Relaxed structures from a DFT study of C on Si's site next to S on C's site in SiC (P63mc); 4H polytype

They can include metastable forms, forms that only their symmetry keeps from distorting, and reference structures, such as a clean host or a free molecule. Many lattices were held, and may come from another functional. Learned potentials proposed many of the starting structures, and made any amorphous part.

A supercell with the defect (48 C, 1 S and 47 Si atoms), relaxed in r2SCAN:
96
Lattice="9.2337 5.3311 0 -9.2337 5.3311 0 0 5.3311 10.0772" pbc="T T T"
Si -4.539 2.662 0.013
Si 1.46 2.664 0.012
Si -6.113 5.316 0.004
Si -3.013 5.316 0.038
Si -0.062 5.319 0.037
Si 3.037 5.315 0.004
Si -4.657 7.957 0.001
Si -1.539 7.992 0
Si 1.581 7.959 0.001
Si 5.973 5.202 0.063
Si 0.182 10.535 0.063
C -1.537 3.457 0.282
C -1.541 2.743 1.748
C 1.534 2.669 1.892
C -6.154 5.332 1.894
C 3.077 5.331 1.894
C 6.139 5.322 1.902
C -3.1 5.366 1.914
C 0.021 5.366 1.912
C -4.63 8.002 1.893
C -1.539 8.005 1.889
C 1.551 8.003 1.893
C 4.62 7.999 1.892
C 0.016 10.653 1.901
Si -1.539 4.472 2.444
Si -0.028 1.808 2.464
Si 4.597 4.438 2.54
Si -4.612 4.452 2.519
Si 1.537 4.453 2.519
Si -6.161 7.107 2.526
Si -3.089 7.12 2.523
Si 0.013 7.121 2.523
Si 3.083 7.107 2.524
Si 6.185 7.139 2.464
Si -1.538 9.774 2.515
Si 1.559 9.77 2.54
C 1.549 4.439 4.409
C -1.537 4.455 4.388
C -6.151 7.109 4.423
C -3.079 7.119 4.414
C 0.003 7.119 4.414
C 3.075 7.109 4.423
C 6.171 7.117 4.383
C -4.616 9.776 4.428
C -1.537 9.785 4.401
C 1.54 9.777 4.427
C 4.61 9.77 4.409
C -0.013 12.449 4.384
Si -3.082 5.326 4.997
Si 0.007 5.327 4.998
Si 3.078 5.332 5.045
Si -7.697 7.995 5.028
Si -1.538 8.015 5.013
Si 4.621 7.995 5.027
Si 7.696 8.018 5.017
Si -3.072 10.672 5.036
Si -0.004 10.672 5.037
Si 3.079 10.663 5.045
Si -4.61 8.002 5.055
Si 1.534 8.002 5.055
C 0.02 5.317 6.897
C -1.538 7.995 6.895
C 4.612 7.986 6.921
C 6.136 10.649 6.895
C -6.154 10.656 6.931
C -3.069 10.653 6.933
C -0.008 10.654 6.934
C 3.076 10.656 6.931
C -1.539 13.334 6.915
C 1.544 13.318 6.922
C -4.598 7.999 6.955
C 1.52 7.999 6.954
Si -1.54 6.202 7.343
Si 6.147 8.873 7.543
Si 0.007 14.203 7.544
Si 1.545 6.217 7.558
Si -6.146 8.879 7.563
Si -3.038 8.876 7.609
Si -0.041 8.877 7.61
Si 3.067 8.879 7.562
Si -4.61 11.54 7.568
Si 1.531 11.542 7.568
Si 4.609 11.547 7.558
Si -1.539 11.562 7.56
C 6.121 8.844 9.445
C -1.539 11.588 9.442
C 0.034 14.175 9.445
C 1.564 6.203 9.457
S -1.542 6.291 9.488
C -6.106 8.873 9.458
C -2.931 8.873 9.538
C -0.147 8.877 9.537
C 3.025 8.87 9.456
C -4.598 11.532 9.457
C 1.522 11.535 9.459
C 4.59 11.532 9.457

A supercell with the defect (48 C, 1 S and 47 Si atoms), relaxed in HSE06:
96
Lattice="9.2337 5.3311 0 -9.2337 5.3311 0 0 5.3311 10.0772" pbc="T T T"
Si -4.536 2.662 0.012
Si 1.457 2.664 0.011
Si -6.113 5.317 0.003
Si -3.012 5.314 0.038
Si -0.063 5.318 0.037
Si 3.036 5.315 0.003
Si -4.658 7.957 0
Si -1.539 7.992 0
Si 1.582 7.959 0.001
Si 5.974 5.203 0.063
Si 0.181 10.535 0.062
C -1.537 3.455 0.282
C -1.54 2.745 1.739
C 1.535 2.669 1.892
C -6.155 5.333 1.894
C 3.077 5.332 1.894
C 6.139 5.323 1.903
C -3.1 5.365 1.914
C 0.021 5.365 1.913
C -4.63 8.002 1.893
C -1.539 8.005 1.889
C 1.55 8.004 1.893
C 4.62 8 1.892
C 0.016 10.654 1.902
Si -1.539 4.471 2.442
Si -0.028 1.809 2.462
Si 4.598 4.438 2.541
Si -4.613 4.452 2.519
Si 1.537 4.452 2.519
Si -6.161 7.107 2.526
Si -3.089 7.121 2.523
Si 0.013 7.121 2.523
Si 3.083 7.108 2.524
Si 6.186 7.141 2.462
Si -1.538 9.774 2.515
Si 1.558 9.771 2.541
C 1.55 4.439 4.409
C -1.537 4.455 4.388
C -6.15 7.109 4.423
C -3.079 7.119 4.415
C 0.003 7.119 4.415
C 3.074 7.109 4.423
C 6.172 7.118 4.381
C -4.616 9.777 4.429
C -1.537 9.785 4.402
C 1.54 9.777 4.428
C 4.609 9.769 4.409
C -0.014 12.449 4.382
Si -3.083 5.326 4.997
Si 0.007 5.326 4.997
Si 3.078 5.332 5.045
Si -7.698 7.995 5.027
Si -1.538 8.015 5.013
Si 4.621 7.994 5.026
Si 7.695 8.018 5.017
Si -3.072 10.672 5.036
Si -0.004 10.672 5.036
Si 3.079 10.663 5.045
Si -4.61 8.002 5.056
Si 1.533 8.002 5.056
C 0.02 5.317 6.897
C -1.538 7.995 6.895
C 4.612 7.986 6.921
C 6.136 10.648 6.895
C -6.154 10.657 6.932
C -3.068 10.653 6.934
C -0.009 10.653 6.934
C 3.076 10.657 6.932
C -1.539 13.334 6.915
C 1.544 13.317 6.922
C -4.597 7.999 6.957
C 1.519 7.999 6.956
Si -1.54 6.202 7.343
Si 6.147 8.873 7.543
Si 0.007 14.203 7.544
Si 1.545 6.217 7.558
Si -6.146 8.879 7.563
Si -3.037 8.875 7.612
Si -0.042 8.877 7.613
Si 3.067 8.879 7.562
Si -4.609 11.54 7.568
Si 1.531 11.541 7.569
Si 4.609 11.547 7.558
Si -1.539 11.561 7.56
C 6.121 8.844 9.445
C -1.539 11.587 9.442
C 0.034 14.175 9.445
C 1.564 6.203 9.458
S -1.542 6.297 9.49
C -6.104 8.872 9.458
C -2.923 8.87 9.543
C -0.154 8.874 9.541
C 3.024 8.869 9.456
C -4.597 11.531 9.458
C 1.521 11.535 9.459
C 4.589 11.532 9.457

A supercell with the defect (48 C, 1 S and 47 Si atoms), relaxed in PBEsol:
96
Lattice="9.2337 5.3311 0 -9.2337 5.3311 0 0 5.3311 10.0772" pbc="T T T"
Si -4.532 2.662 0.012
Si 1.454 2.665 0.011
Si -6.117 5.315 0.005
Si -3.027 5.324 0.035
Si -0.048 5.328 0.033
Si 3.04 5.312 0.006
Si -4.66 7.959 0.001
Si -1.539 7.992 0.001
Si 1.585 7.963 0.002
Si 5.971 5.197 0.065
Si 0.182 10.532 0.064
C -1.534 3.404 0.261
C -1.542 2.755 1.721
C 1.533 2.669 1.893
C -6.154 5.333 1.894
C 3.076 5.332 1.894
C 6.138 5.324 1.905
C -3.097 5.366 1.912
C 0.016 5.365 1.911
C -4.631 8.001 1.893
C -1.539 8.007 1.89
C 1.55 8.003 1.893
C 4.62 7.999 1.892
C 0.015 10.656 1.903
Si -0.034 1.808 2.461
Si 4.597 4.438 2.539
Si -4.612 4.452 2.517
Si -1.541 4.475 2.459
Si 1.536 4.453 2.518
Si -6.162 7.106 2.526
Si -3.089 7.122 2.522
Si 0.012 7.122 2.523
Si 3.083 7.107 2.524
Si 6.191 7.14 2.46
Si -1.538 9.778 2.514
Si 1.558 9.772 2.539
C 1.55 4.439 4.409
C -1.536 4.455 4.39
C -6.15 7.109 4.423
C -3.079 7.12 4.415
C 0.003 7.119 4.415
C 3.074 7.11 4.423
C 6.173 7.118 4.379
C -4.615 9.777 4.428
C -1.537 9.785 4.402
C 1.54 9.778 4.427
C 4.61 9.77 4.408
C -0.015 12.45 4.38
Si -3.084 5.328 4.999
Si 0.008 5.328 5
Si 3.078 5.333 5.044
Si -7.698 7.995 5.025
Si -1.538 8.015 5.014
Si 4.622 7.994 5.025
Si 7.695 8.017 5.019
Si -3.071 10.672 5.035
Si -0.004 10.673 5.036
Si 3.08 10.664 5.044
Si -4.61 8.004 5.056
Si 1.533 8.004 5.056
C 0.021 5.315 6.899
C -1.538 7.995 6.898
C 4.612 7.985 6.919
C 6.134 10.647 6.897
C -6.155 10.657 6.931
C -3.069 10.652 6.934
C -0.008 10.653 6.935
C 3.077 10.657 6.931
C -1.539 13.333 6.915
C 1.544 13.317 6.921
C -4.596 8.001 6.957
C 1.518 8.001 6.956
Si -1.54 6.201 7.348
Si 6.147 8.872 7.543
Si 0.008 14.202 7.544
Si 1.545 6.217 7.559
Si -6.147 8.88 7.562
Si -3.037 8.875 7.615
Si -0.041 8.878 7.615
Si 3.067 8.879 7.561
Si -4.611 11.54 7.565
Si 1.533 11.542 7.567
Si 4.61 11.548 7.56
Si -1.539 11.561 7.561
C 6.121 8.839 9.443
C -1.539 11.582 9.446
C 0.034 14.17 9.443
C 1.563 6.205 9.457
S -1.545 6.315 9.503
C -6.1 8.873 9.457
C -0.167 8.873 9.549
C 3.02 8.868 9.456
C -4.599 11.531 9.456
C 1.524 11.536 9.458
C 4.589 11.533 9.457
C -2.908 8.868 9.551

A supercell with the defect (48 C, 1 S and 47 Si atoms), relaxed in RPBE:
96
Lattice="9.2337 5.3311 0 -9.2337 5.3311 0 0 5.3311 10.0772" pbc="T T T"
Si -4.536 2.663 0.011
Si 1.457 2.665 0.011
Si -6.116 5.315 0.005
Si -3.021 5.321 0.036
Si -0.054 5.324 0.035
Si 3.039 5.313 0.005
Si -4.659 7.959 0.001
Si -1.539 7.993 0
Si 1.584 7.962 0.001
Si 5.972 5.199 0.064
Si 0.183 10.532 0.063
C -1.535 3.429 0.271
C -1.541 2.747 1.733
C 1.533 2.669 1.893
C -6.154 5.333 1.894
C 3.077 5.332 1.894
C 6.139 5.324 1.905
C -3.099 5.366 1.914
C 0.019 5.365 1.913
C -4.631 8.002 1.893
C -1.539 8.006 1.89
C 1.55 8.004 1.893
C 4.62 7.999 1.892
C 0.015 10.656 1.904
Si -0.032 1.808 2.464
Si 4.597 4.438 2.54
Si -4.612 4.452 2.519
Si -1.54 4.473 2.452
Si 1.537 4.452 2.518
Si -6.162 7.107 2.526
Si -3.089 7.122 2.523
Si 0.012 7.122 2.524
Si 3.083 7.107 2.524
Si 6.189 7.139 2.463
Si -1.538 9.777 2.515
Si 1.558 9.771 2.539
C 1.55 4.438 4.409
C -1.537 4.454 4.388
C -6.15 7.109 4.423
C -3.079 7.12 4.415
C 0.003 7.119 4.415
C 3.074 7.109 4.422
C 6.172 7.118 4.381
C -4.615 9.777 4.428
C -1.537 9.785 4.402
C 1.54 9.777 4.427
C 4.609 9.769 4.409
C -0.014 12.449 4.381
Si -3.083 5.327 4.998
Si 0.007 5.328 4.998
Si 3.078 5.333 5.044
Si -7.698 7.994 5.026
Si -1.538 8.015 5.014
Si 4.621 7.994 5.026
Si 7.695 8.017 5.018
Si -3.072 10.672 5.036
Si -0.004 10.672 5.036
Si 3.08 10.664 5.044
Si -4.61 8.003 5.056
Si 1.534 8.003 5.056
C 0.021 5.315 6.898
C -1.538 7.996 6.897
C 4.612 7.985 6.92
C 6.134 10.647 6.896
C -6.155 10.657 6.931
C -3.069 10.652 6.934
C -0.008 10.653 6.935
C 3.076 10.657 6.931
C -1.539 13.333 6.914
C 1.544 13.317 6.921
C -4.597 8 6.956
C 1.519 8 6.955
Si -1.54 6.2 7.345
Si 6.147 8.872 7.543
Si 0.007 14.202 7.544
Si 1.545 6.217 7.559
Si -6.147 8.879 7.563
Si -3.039 8.876 7.613
Si -0.04 8.878 7.614
Si 3.068 8.879 7.562
Si -4.61 11.54 7.567
Si 1.532 11.542 7.568
Si 4.609 11.548 7.559
Si -1.539 11.561 7.56
C 6.122 8.84 9.443
C -1.539 11.585 9.444
C 0.033 14.171 9.443
C 1.564 6.206 9.457
S -1.544 6.308 9.497
C -6.103 8.872 9.457
C -2.919 8.868 9.544
C -0.157 8.872 9.542
C 3.023 8.869 9.455
C -4.598 11.531 9.456
C 1.522 11.535 9.458
C 4.589 11.534 9.456
